Relaxed structures from a DFT study of anatase TiO2; (001) film at +3% biaxial strain

They can include metastable forms, forms that only their symmetry keeps from distorting, and reference structures, such as a clean host or a free molecule. Many lattices were held, and may come from another functional. Learned potentials proposed many of the starting structures, and made any amorphous part.

A crystal, started in the anatase structure (TiO2), relaxed in PBEsol while clamped as a (001) film:
{"group": "P4_12_12", "cell": {"a": 3.883, "c": 9.171}, "sites": [["O", "8b", 0.2451, 0.746, 0.5374], ["Ti", "4a", 0.2314, 0.2314, 0.5]]}

A crystal, started in the anatase structure (TiO2), relaxed in r2SCAN+rVV10 while clamped as a (001) film:
{"group": "P4_12_12", "cell": {"a": 3.888, "c": 9.161}, "sites": [["O", "8b", 0.2451, 0.7457, 0.5372], ["Ti", "4a", 0.2313, 0.2313, 0.5]]}
